Relaxed structures from a DFT study of interstitial H near the interface of amorphous HfO2 on amorphous InGa3Zn2O8

They can include metastable forms and reference structures, such as a clean host or a free molecule. Learned potentials proposed many of the starting structures, and made any amorphous part.

A periodic cell (Ga30HHf40In10O160Zn20, charge +1), relaxed in r2SCAN:
261
Lattice="11 0 0 0 11 0 0 0 25.96" pbc="T T T"
O 6.306 8.383 0.009
Ga 0.87 4.848 0.213
O 0.622 1.326 0.369
Ga 1.816 9.351 0.556
O 4.513 5.743 0.731
O 4.276 10.993 0.659
O 0.58 8.011 0.798
O 3.46 8.465 0.912
Zn 4.757 1.893 0.999
O 10.271 5.831 0.956
In 9.716 2.45 1.094
O 7.685 9.961 1.342
Zn 7.271 0.86 1.735
O 1.833 5.506 1.7
O 7.177 5.879 1.72
Zn 7.08 7.977 1.802
In 9.775 9.83 1.843
O 1.02 10.36 1.931
Ga 1.388 1.3 2.123
O 6.21 2.629 2.147
Zn 5.71 4.583 2.094
Ga 4.497 9.783 2.098
O 3.144 2.03 2.179
Ga 0.503 6.777 2.281
O 9.048 7.788 2.337
O 0.573 3.039 2.376
O 9.323 0.875 2.474
Ga 8.89 5.614 2.544
In 3.46 6.776 2.468
O 8.878 3.73 2.558
Zn 2.632 3.842 2.707
O 5.224 8.087 2.861
O 5.758 0.069 2.991
O 1.698 7.869 3.165
O 4.236 4.911 3.38
O 3.331 10.177 3.475
Zn 7.541 2.878 3.639
O 10.583 5.8 3.569
Zn 4.038 1.019 3.711
Ga 1.491 9.679 3.731
Ga 0.16 4.072 3.886
O 10.291 9.661 3.995
O 1.162 0.773 4.056
O 8.165 6.061 4.303
In 10.074 0.818 4.505
In 9.05 7.964 4.495
Ga 6.736 10.67 4.48
O 1.893 4.263 4.57
Ga 5.442 7.898 4.713
O 7.093 8.904 4.691
O 8.009 0.997 4.94
O 3.457 6.907 4.873
O 10.218 2.982 5.032
O 6.596 3.569 5.116
Ga 3.456 5.059 5.163
O 3.678 1.992 5.269
Ga 7.199 5.205 5.568
O 1.606 9.353 5.591
O 5.882 6.457 5.726
O 5.862 0.269 5.985
In 1.886 1.288 6.011
Ga 2.736 8.046 6.104
Zn 5.054 2.914 6.183
O 4.551 8.717 6.328
O 10.799 0.363 6.55
O 9.712 7.934 6.464
Zn 10.994 9.353 6.668
Ga 7.458 1.143 6.771
Ga 10.408 3.423 6.802
O 4.07 4.551 6.84
Ga 4.712 10.406 7.099
O 1.03 2.693 7.307
O 7.9 5.21 7.303
O 10.493 5.175 7.281
O 3.01 0.058 7.393
Zn 5.621 7.265 7.412
O 6.303 2.343 7.591
O 9.069 2.338 7.593
Ga 9.086 6.642 7.617
O 1.996 7.472 7.687
O 8.302 10.789 7.804
Ga 9.933 0.644 8.224
Zn 0.89 5.921 8.245
O 7.372 7.674 8.236
O 5.752 10.408 8.605
In 7.664 3.626 8.718
O 0.348 9.893 8.657
Ga 4.184 4.701 8.766
O 4.512 6.691 8.886
Ga 7.421 9.447 8.854
Ga 2.165 10.398 8.897
Zn 1.716 2.718 9.021
O 3.73 2.908 9.122
Zn 5.486 1.508 9.161
O 10.162 6.942 9.203
Ga 2.807 7.435 9.417
O 5.97 4.645 9.598
O 2.32 5.517 9.57
O 3.422 9.217 9.556
O 1.935 0.839 9.976
Ga 10.681 8.748 10.004
O 9.912 1.049 10.066
O 7.156 2.065 10.126
O 8.908 9.38 10.145
In 6.313 6.667 10.162
O 8.798 4.191 10.511
O 6.388 8.854 10.492
O 1.301 7.903 10.576
Ga 9.515 5.905 10.664
Ga 4.83 9.905 10.657
O 4.827 0.723 10.761
O 1.067 3.219 10.752
Ga 8.297 0.922 11.002
In 3.353 2.087 11.132
Zn 0.504 0.542 11.186
O 8.123 6.9 11.191
Ga 1.799 4.897 11.376
Zn 7.178 3.443 11.652
O 3.483 4.112 11.66
O 10.942 5.414 11.676
Ga 7.91 8.819 11.697
O 0.079 9.691 11.835
O 5.161 6.668 11.899
In 10.266 3.167 12.026
O 7.645 10.697 12.214
O 4.439 9.392 12.375
O 8.384 2.079 12.517
Ga 4.75 5.052 12.52
Ga 1.134 8.138 12.468
O 2.06 6.417 12.785
O 2.905 1.12 12.903
O 0.077 1.354 12.925
O 6.015 3.853 13.077
Zn 5.644 8.112 13.177
O 1.227 3.839 13.329
O 10.581 7.535 13.412
O 7.558 8.254 13.402
Zn 10.341 10.467 13.443
Zn 3.398 10.337 13.572
O 9.616 4.276 13.755
Hf 0.169 5.612 13.829
O 2.114 8.701 14.038
Hf 7.417 0.842 14.065
Hf 1.711 2.124 14.095
O 4.23 5.312 14.314
Zn 9.02 7.735 14.556
H 7.087 5.622 14.718
Hf 3.116 6.959 14.653
O 8.853 10.678 14.726
O 5.699 1.824 14.872
O 4.899 7.907 14.96
O 0.299 10.554 15.125
Hf 5.148 3.724 15.15
O 6.171 10.452 15.244
O 8.554 2.143 15.303
O 1.588 5.743 15.306
O 3.173 2.932 15.443
O 3.056 10.858 15.415
O 7.075 4.998 15.458
O 10.007 5.975 15.588
O 0.66 1.963 15.815
Hf 9.079 4.106 15.753
Hf 9.958 0.818 16.095
Hf 1.558 9.458 16.14
O 7.999 7.844 16.181
Hf 4.754 0.542 16.288
Hf 6.177 8.726 16.378
O 2.652 7.669 16.582
O 10.942 8.124 16.766
O 10.911 4.053 16.936
Hf 0.616 6.214 17.027
O 5.402 3.961 17.108
Hf 1.873 2.987 17.182
O 4.738 9.77 17.483
O 8.357 4.316 17.612
O 5.439 7.194 17.604
O 9.933 10.408 17.561
O 6.051 1.171 17.714
O 3.517 1.811 17.84
Hf 9.077 8.5 17.827
O 9.562 1.877 17.867
Hf 6.769 5.617 17.892
O 2.107 10.118 17.894
O 2.118 4.842 17.983
O 7.336 9.592 18.027
Hf 3.622 8.093 18.415
O 1.061 1.797 18.628
O 8.167 6.837 18.735
Hf 5.283 2.797 18.843
O 10.706 5.765 18.847
Hf 10.04 3.673 18.859
O 1.64 7.555 19.015
Hf 2.689 0.495 19.335
Hf 10.146 0.492 19.258
Hf 6.551 0.014 19.362
O 6.046 4.757 19.48
O 3.799 6.431 19.649
O 10.095 8.402 19.595
O 6.96 2.114 19.858
Hf 1.765 5.654 19.907
O 4.666 0.935 19.994
O 3.42 9.439 20.024
O 8.791 4.518 20.175
O 0.807 10.759 20.181
O 8.456 10.832 20.174
O 0.695 3.94 20.291
O 4.171 3.424 20.439
Hf 9.436 6.465 20.448
O 9.86 2.129 20.478
Hf 0.895 8.76 20.558
O 6.21 9.788 21.008
O 2.363 1.616 21.137
Hf 4.71 5.318 21.194
Hf 7.647 3.281 21.349
O 0.384 6.762 21.276
O 8.085 7.679 21.356
Hf 0.569 2.351 21.539
O 2.638 5.575 21.736
Hf 4.397 9.05 21.861
Hf 8.166 9.618 21.868
Hf 4.204 2.018 22.032
O 6.612 4.894 22.006
O 5.305 7.182 21.999
O 10.316 9.469 21.971
O 2.304 8.422 22.095
O 9.105 5.622 22.417
O 6.224 2.147 22.52
O 4.211 10.964 22.517
O 4.226 3.981 22.913
O 8.697 2.811 23.003
Hf 7.241 6.657 22.951
O 0.472 3.509 23.138
Hf 1.64 6.753 23.083
O 0.439 0.953 23.225
O 7.258 8.686 23.53
O 8.715 10.755 23.529
Hf 10.716 10.165 23.791
Hf 9.631 4.41 23.932
O 3.168 1.715 24.026
O 0.344 8.197 23.97
O 4.286 8.92 24.01
Hf 7.093 2.192 24.432
O 3.119 6.365 24.393
O 0.324 5.789 24.521
O 5.81 5.967 24.474
Hf 3.922 10.857 24.558
O 6.066 0.294 24.677
Hf 1.264 2.195 24.668
O 8.534 6.472 24.695
Hf 4.141 4.487 24.808
O 1.904 10.28 24.942
O 8.029 3.897 25.137
Hf 7.51 9.97 25.178
O 5.411 2.996 25.408
Hf 10.206 7.356 25.408
Hf 4.647 7.462 25.367
O 10.679 3.496 25.539
O 2.333 3.829 25.487
O 9.625 9.405 25.543
Zn 7.203 5.482 25.828
O 8.193 1.243 25.895

A periodic cell (Ga30HHf40In10O160Zn20, charge +1), relaxed in HSE06:
261
Lattice="11 0 0 0 11 0 0 0 25.96" pbc="T T T"
O 6.306 8.389 0.009
Ga 0.865 4.861 0.196
O 0.625 1.338 0.38
Ga 1.809 9.355 0.565
O 4.282 -0.001 0.658
O 4.505 5.76 0.726
O 0.582 8.011 0.794
O 10.267 5.846 0.947
O 3.457 8.476 0.909
Zn 4.746 1.903 1.004
In 9.725 2.453 1.105
O 7.695 9.969 1.329
Zn 7.272 0.863 1.725
O 1.825 5.505 1.686
O 7.178 5.878 1.721
Zn 7.075 7.979 1.801
In 9.763 9.835 1.856
O 1.003 10.359 1.937
Ga 1.381 1.297 2.136
O 6.205 2.633 2.15
Zn 5.703 4.594 2.1
Ga 4.49 9.79 2.098
O 3.132 2.032 2.186
Ga 0.502 6.773 2.272
O 0.566 3.027 2.394
O 9.04 7.798 2.351
O 9.324 0.88 2.48
In 3.453 6.781 2.453
O 8.879 3.736 2.553
Ga 8.888 5.619 2.55
Zn 2.613 3.848 2.705
O 5.205 8.092 2.863
O 5.755 0.067 2.992
O 1.702 7.865 3.147
O 4.216 4.929 3.371
O 3.316 10.184 3.461
Zn 7.537 2.888 3.635
O 10.585 5.792 3.552
Zn 4.023 1.021 3.713
Ga 1.488 9.672 3.727
Ga 0.152 4.07 3.892
O 10.268 9.665 3.994
O 1.153 0.766 4.071
O 8.178 6.066 4.312
In 10.069 0.814 4.509
In 9.028 7.977 4.499
Ga 6.728 10.672 4.479
O 1.885 4.271 4.568
Ga 5.427 7.898 4.711
O 7.076 8.906 4.678
O 8.007 0.986 4.947
O 3.453 6.914 4.879
O 10.223 2.977 5.04
O 6.59 3.589 5.106
Ga 3.441 5.072 5.156
O 3.672 1.971 5.288
Ga 7.2 5.215 5.57
O 1.588 9.329 5.579
O 5.885 6.467 5.723
O 5.859 0.263 5.985
In 1.879 1.285 6.016
Ga 2.732 8.049 6.108
Zn 5.052 2.923 6.178
O 4.543 8.721 6.322
O 9.698 7.93 6.458
O 10.78 0.356 6.555
Zn 10.987 9.351 6.672
Ga 7.446 1.135 6.77
Ga 10.409 3.419 6.808
O 4.06 4.557 6.828
Ga 4.705 10.406 7.095
O 1.017 2.666 7.316
O 7.909 5.209 7.3
O 10.498 5.168 7.286
O 2.998 0.04 7.385
Zn 5.62 7.27 7.411
O 6.307 2.343 7.587
O 9.064 2.347 7.599
Ga 9.089 6.637 7.614
O 2.002 7.47 7.688
O 8.287 10.795 7.811
Ga 9.911 0.657 8.214
O 7.366 7.675 8.236
Zn 0.882 5.936 8.252
O 5.747 10.404 8.595
In 7.657 3.631 8.718
O 0.362 9.882 8.662
Ga 4.186 4.709 8.753
O 4.506 6.696 8.888
Ga 7.416 9.441 8.852
Ga 2.165 10.401 8.902
Zn 1.725 2.718 9.026
O 3.729 2.924 9.134
Zn 5.5 1.505 9.163
O 10.153 6.936 9.204
Ga 2.803 7.436 9.418
O 5.97 4.665 9.565
O 2.319 5.519 9.575
O 3.411 9.219 9.571
O 1.944 0.844 9.979
Ga 10.685 8.748 10.004
O 9.899 1.032 10.054
O 7.155 2.081 10.133
O 8.908 9.366 10.14
In 6.302 6.668 10.165
O 8.789 4.196 10.511
O 6.383 8.856 10.486
O 1.296 7.894 10.578
O 1.032 3.231 10.743
Ga 9.504 5.905 10.665
Ga 4.824 9.902 10.66
O 4.822 0.718 10.752
Ga 8.296 0.941 11.003
In 3.363 2.08 11.13
Zn 0.493 0.548 11.169
O 8.11 6.902 11.174
Ga 1.785 4.89 11.369
Zn 7.198 3.454 11.671
O 3.46 4.093 11.677
O 10.933 5.426 11.68
Ga 7.905 8.826 11.681
O 0.091 9.689 11.832
O 5.165 6.643 11.901
In 10.272 3.178 12.043
O 7.648 10.71 12.205
O 4.447 9.395 12.376
O 8.399 2.084 12.518
Ga 4.728 5.039 12.527
Ga 1.132 8.13 12.468
O 2.057 6.413 12.789
O 2.909 1.13 12.903
O 0.092 1.362 12.916
O 5.999 3.846 13.075
Zn 5.645 8.102 13.169
O 1.213 3.845 13.325
O 10.584 7.539 13.419
O 7.559 8.263 13.379
Zn 10.381 10.484 13.445
Zn 3.396 10.338 13.568
O 9.614 4.283 13.756
Hf 0.17 5.618 13.827
O 2.116 8.694 14.039
Hf 7.427 0.828 14.069
Hf 1.718 2.138 14.089
O 4.229 5.303 14.322
Zn 9.01 7.751 14.541
H 7.091 5.587 14.705
Hf 3.119 6.955 14.656
O 8.876 10.683 14.716
O 5.708 1.817 14.882
O 4.909 7.893 14.958
O 0.316 10.555 15.141
Hf 5.157 3.716 15.155
O 8.568 2.134 15.303
O 1.587 5.749 15.304
O 6.191 10.449 15.252
O 3.172 2.932 15.443
O 7.081 4.974 15.448
O 3.074 10.843 15.42
O 10.015 5.96 15.591
O 0.667 1.971 15.803
Hf 9.085 4.097 15.753
Hf 9.97 0.814 16.096
Hf 1.573 9.448 16.146
O 8.012 7.85 16.18
Hf 4.767 0.526 16.295
Hf 6.181 8.713 16.381
O 2.663 7.666 16.581
O 10.951 8.112 16.778
O 10.913 4.043 16.943
Hf 0.607 6.195 17.022
O 5.412 3.957 17.114
Hf 1.878 2.977 17.18
O 4.749 9.755 17.471
O 8.366 4.316 17.609
O 5.453 7.184 17.608
O 9.936 10.402 17.56
O 6.054 1.161 17.725
O 3.526 1.806 17.838
Hf 9.08 8.496 17.83
O 9.577 1.87 17.867
Hf 6.771 5.601 17.907
O 2.137 10.093 17.899
O 2.109 4.836 17.977
O 7.338 9.582 18.034
Hf 3.627 8.087 18.419
O 1.077 1.769 18.612
O 8.174 6.828 18.736
Hf 5.285 2.784 18.849
Hf 10.046 3.666 18.863
O 10.715 5.757 18.857
O 1.652 7.555 19.034
Hf 2.698 0.484 19.333
Hf 10.162 0.486 19.254
Hf 6.562 0.01 19.37
O 6.059 4.734 19.493
O 3.799 6.409 19.638
O 10.091 8.39 19.601
O 6.959 2.106 19.87
Hf 1.764 5.651 19.902
O 4.67 0.935 19.994
O 3.468 9.432 20.019
O 8.8 4.505 20.178
O 0.822 10.74 20.168
O 8.469 10.826 20.171
O 0.705 3.928 20.284
O 4.178 3.421 20.445
Hf 9.433 6.459 20.448
O 9.893 2.115 20.468
Hf 0.881 8.749 20.566
O 6.227 9.8 21.021
O 2.365 1.609 21.134
Hf 4.699 5.318 21.197
O 0.382 6.757 21.282
Hf 7.619 3.302 21.352
O 8.095 7.681 21.363
Hf 0.578 2.351 21.544
O 2.635 5.582 21.732
Hf 4.41 9.058 21.861
Hf 8.179 9.619 21.869
Hf 4.202 2.017 22.035
O 6.595 4.909 22.012
O 5.303 7.189 21.99
O 10.326 9.476 21.976
O 2.308 8.423 22.083
O 9.086 5.617 22.413
O 6.215 2.165 22.53
O 4.217 10.97 22.525
O 4.213 3.982 22.912
Hf 7.235 6.667 22.948
O 8.682 2.822 22.991
O 0.462 3.503 23.144
Hf 1.645 6.764 23.078
O 0.443 0.958 23.234
O 7.258 8.694 23.525
O 8.726 10.745 23.534
Hf 10.725 10.168 23.797
Hf 9.629 4.409 23.924
O 3.16 1.713 24.03
O 0.354 8.204 23.97
O 4.283 8.928 24.011
Hf 7.086 2.208 24.437
O 3.122 6.374 24.391
O 0.321 5.795 24.51
O 5.805 5.979 24.476
Hf 3.923 10.861 24.562
O 6.076 0.303 24.684
Hf 1.261 2.204 24.677
O 8.538 6.489 24.685
Hf 4.138 4.5 24.801
O 1.906 10.286 24.957
O 8.021 3.916 25.115
Hf 7.516 9.972 25.171
O 5.401 3.011 25.412
Hf 10.211 7.362 25.402
Hf 4.646 7.473 25.368
O 10.673 3.505 25.547
O 2.328 3.84 25.476
O 9.633 9.406 25.544
Zn 7.215 5.501 25.822
O 8.197 1.276 25.901

A periodic cell (Ga30HHf40In10O160Zn20, net moment 1 μB), relaxed in HSE06:
261
Lattice="11 0 0 0 11 0 0 0 25.96" pbc="T T T"
O 6.292 8.383 -0.001
Ga 0.847 4.851 0.189
O 0.616 1.333 0.389
Ga 1.796 9.344 0.561
O 4.497 5.745 0.719
O 4.278 10.985 0.661
O 0.556 8.009 0.793
O 3.442 8.459 0.906
Zn 4.743 1.888 1.001
O 10.248 5.833 0.95
In 9.723 2.432 1.102
O 7.679 9.968 1.313
Zn 7.265 0.852 1.715
O 1.809 5.494 1.676
O 7.165 5.853 1.71
Zn 7.065 7.963 1.788
In 9.749 9.821 1.847
O 0.993 10.344 1.935
Ga 1.373 1.276 2.144
O 6.207 2.604 2.141
Zn 5.705 4.565 2.107
Ga 4.479 9.769 2.096
O 3.125 2.013 2.183
Ga 0.488 6.76 2.268
O 9.024 7.793 2.329
O 0.563 3.013 2.399
In 3.444 6.76 2.444
O 9.318 0.86 2.481
O 8.873 3.712 2.546
Ga 8.881 5.593 2.527
Zn 2.595 3.829 2.697
O 5.201 8.069 2.85
O 5.739 0.041 2.997
O 1.693 7.842 3.143
O 4.207 4.901 3.357
O 3.301 10.156 3.458
Zn 7.549 2.833 3.635
O 10.573 5.777 3.551
Zn 4.013 0.994 3.708
Ga 1.473 9.645 3.729
Ga 0.14 4.052 3.896
O 10.273 9.632 3.99
O 1.145 0.738 4.074
O 8.162 6.049 4.276
In 10.061 0.776 4.516
In 9.025 7.949 4.49
Ga 6.716 10.637 4.478
O 1.875 4.258 4.565
Ga 5.422 7.868 4.699
O 7.072 8.871 4.674
O 7.994 0.954 4.946
O 3.451 6.888 4.869
O 10.209 2.95 5.037
O 6.573 3.561 5.078
Ga 3.442 5.044 5.144
O 3.67 1.929 5.291
Ga 7.197 5.184 5.53
O 1.583 9.291 5.586
O 5.882 6.43 5.707
O 5.864 0.197 6.011
In 1.883 1.229 6.026
Ga 2.736 8.017 6.109
Zn 5.051 2.893 6.16
O 4.544 8.681 6.326
O 9.684 7.884 6.466
O 10.783 0.304 6.572
Zn 10.984 9.297 6.686
Ga 7.433 1.078 6.776
Ga 10.406 3.36 6.809
O 4.049 4.524 6.823
Ga 4.712 10.356 7.13
O 7.94 5.157 7.242
O 1.03 2.642 7.315
O 10.523 5.115 7.298
Zn 5.619 7.229 7.394
O 3.002 10.988 7.405
O 6.292 2.294 7.58
O 9.053 2.278 7.581
Ga 9.129 6.558 7.604
O 2.013 7.41 7.694
O 8.272 10.722 7.816
Ga 9.89 0.598 8.215
Zn 0.993 5.808 8.171
O 7.354 7.58 8.298
O 5.729 10.289 8.648
In 7.661 3.599 8.656
Ga 4.194 4.67 8.743
O 0.356 9.78 8.69
Ga 7.421 9.37 8.843
O 4.497 6.67 8.873
Ga 2.154 10.334 8.906
Zn 1.744 2.641 9.025
Zn 5.4 1.622 9.196
O 3.736 2.894 9.161
O 10.125 6.869 9.245
Ga 2.804 7.385 9.437
O 5.996 4.658 9.524
O 2.356 5.452 9.586
O 3.388 9.167 9.627
O 1.899 0.774 9.975
Ga 10.707 8.643 10.04
O 9.838 0.938 10.058
O 7.086 2.152 10.149
In 6.264 6.658 10.143
O 8.914 9.215 10.176
O 8.994 4.018 10.368
O 6.436 8.809 10.527
Ga 9.643 5.719 10.61
O 1.306 7.786 10.624
Ga 4.845 9.895 10.622
O 4.762 0.709 10.727
O 1.169 3.136 10.805
Ga 8.262 1.087 11.025
Zn 0.436 0.423 11.132
In 3.262 2.002 11.217
O 8.04 6.317 11.3
Ga 1.874 4.825 11.39
Zn 7.324 3.624 11.585
O 3.541 4.023 11.724
O 0.017 5.31 11.725
Ga 7.882 9.124 11.708
O 5.096 6.662 11.872
O 0.079 9.59 11.876
In 10.347 3.135 12.099
H 7.963 6.831 12.165
O 7.589 10.842 12.24
O 4.618 9.424 12.383
O 8.391 2.181 12.54
Ga 4.743 5.049 12.547
Ga 1.154 8.041 12.505
O 0.033 1.279 12.845
O 2.128 6.325 12.845
O 2.863 0.96 12.962
O 6.255 4.142 13.025
O 7.706 8 13.112
Zn 5.705 8.041 13.161
O 1.284 3.699 13.411
O 10.628 7.407 13.432
Zn 10.436 10.433 13.498
Zn 3.514 10.231 13.625
O 9.725 4.231 13.843
Hf 0.296 5.518 13.902
O 2.151 8.639 14.044
Hf 7.419 0.909 14.145
Hf 1.605 1.918 14.153
O 4.306 5.266 14.391
Zn 9.037 7.549 14.568
Hf 3.206 6.954 14.72
O 8.932 10.731 14.705
O 5.742 2.069 14.77
O 4.979 7.956 14.947
Hf 5.738 4.06 15.089
O 0.543 10.79 15.091
O 6.154 10.651 15.29
O 8.498 2.177 15.379
O 1.69 5.72 15.395
O 3.061 2.463 15.536
O 3.324 10.6 15.528
O 7.323 5.108 15.637
O 10.101 5.981 15.643
O 0.448 2.164 15.814
Hf 9.138 4.144 15.834
Hf 9.954 0.861 16.132
O 8.002 8.036 16.078
Hf 4.607 1.006 16.151
Hf 1.612 9.473 16.174
Hf 6.169 8.892 16.452
O 2.762 7.717 16.606
O 0.025 8.134 16.723
O 5.418 3.961 17.074
O 10.961 4.128 17.06
Hf 0.692 6.22 17.108
Hf 1.839 2.999 17.185
O 10.082 10.399 17.522
O 5.949 1.206 17.645
O 5.513 7.189 17.555
O 8.442 4.269 17.737
Hf 9.142 8.511 17.755
O 9.538 1.839 17.907
O 3.502 1.882 17.915
Hf 6.839 5.602 17.852
O 4.935 9.713 17.935
O 2.146 10.14 17.902
O 2.179 4.842 18.027
O 7.473 9.673 17.95
Hf 3.704 8.071 18.463
O 1.055 1.806 18.6
O 8.252 6.851 18.65
Hf 5.276 2.832 18.843
Hf 10.065 3.65 18.918
O 10.758 5.767 18.92
O 1.67 7.513 18.985
Hf 10.073 0.428 19.281
Hf 2.667 0.515 19.348
Hf 6.406 10.94 19.255
O 6.087 4.743 19.471
O 10.143 8.439 19.55
O 3.845 6.441 19.686
O 6.913 2.085 19.826
Hf 1.782 5.628 19.94
O 4.622 0.936 20.011
O 3.258 9.412 20.099
O 8.363 10.809 20.136
O 0.78 10.783 20.183
O 0.725 3.915 20.34
O 8.852 4.528 20.265
O 9.868 2.089 20.478
O 4.179 3.444 20.457
Hf 9.465 6.504 20.45
Hf 0.971 8.773 20.524
O 6.141 9.757 20.961
O 2.353 1.617 21.155
Hf 4.729 5.322 21.22
Hf 7.596 3.276 21.3
O 0.413 6.799 21.268
O 8.054 7.689 21.311
Hf 0.552 2.311 21.559
O 2.652 5.601 21.761
Hf 8.114 9.627 21.823
Hf 4.365 9.052 21.884
O 10.274 9.484 21.937
Hf 4.197 2.015 22.029
O 6.627 4.91 22.008
O 5.291 7.189 22.019
O 2.277 8.441 22.157
O 6.213 2.155 22.515
O 9.136 5.719 22.457
O 4.209 10.968 22.533
O 8.678 2.837 22.948
O 4.226 3.977 22.919
Hf 7.24 6.681 22.948
O 0.453 3.485 23.149
Hf 1.621 6.769 23.093
O 0.421 0.942 23.245
O 7.222 8.702 23.497
O 8.678 10.752 23.503
Hf 10.665 10.152 23.755
Hf 9.629 4.401 23.895
O 3.149 1.712 24.034
O 0.303 8.198 23.962
O 4.274 8.929 24.019
Hf 7.083 2.208 24.419
O 3.098 6.371 24.407
O 0.301 5.793 24.52
O 5.787 5.971 24.465
Hf 3.907 10.861 24.57
O 6.062 0.31 24.685
Hf 1.25 2.189 24.683
O 8.487 6.53 24.717
Hf 4.127 4.493 24.806
O 1.908 10.282 24.962
O 8.012 3.923 25.074
Hf 7.492 9.966 25.156
O 5.4 3.006 25.409
Hf 10.178 7.361 25.406
Hf 4.633 7.461 25.362
O 10.654 3.497 25.539
O 2.313 3.829 25.475
O 9.6 9.407 25.52
Zn 7.188 5.486 25.811
O 8.197 1.282 25.883
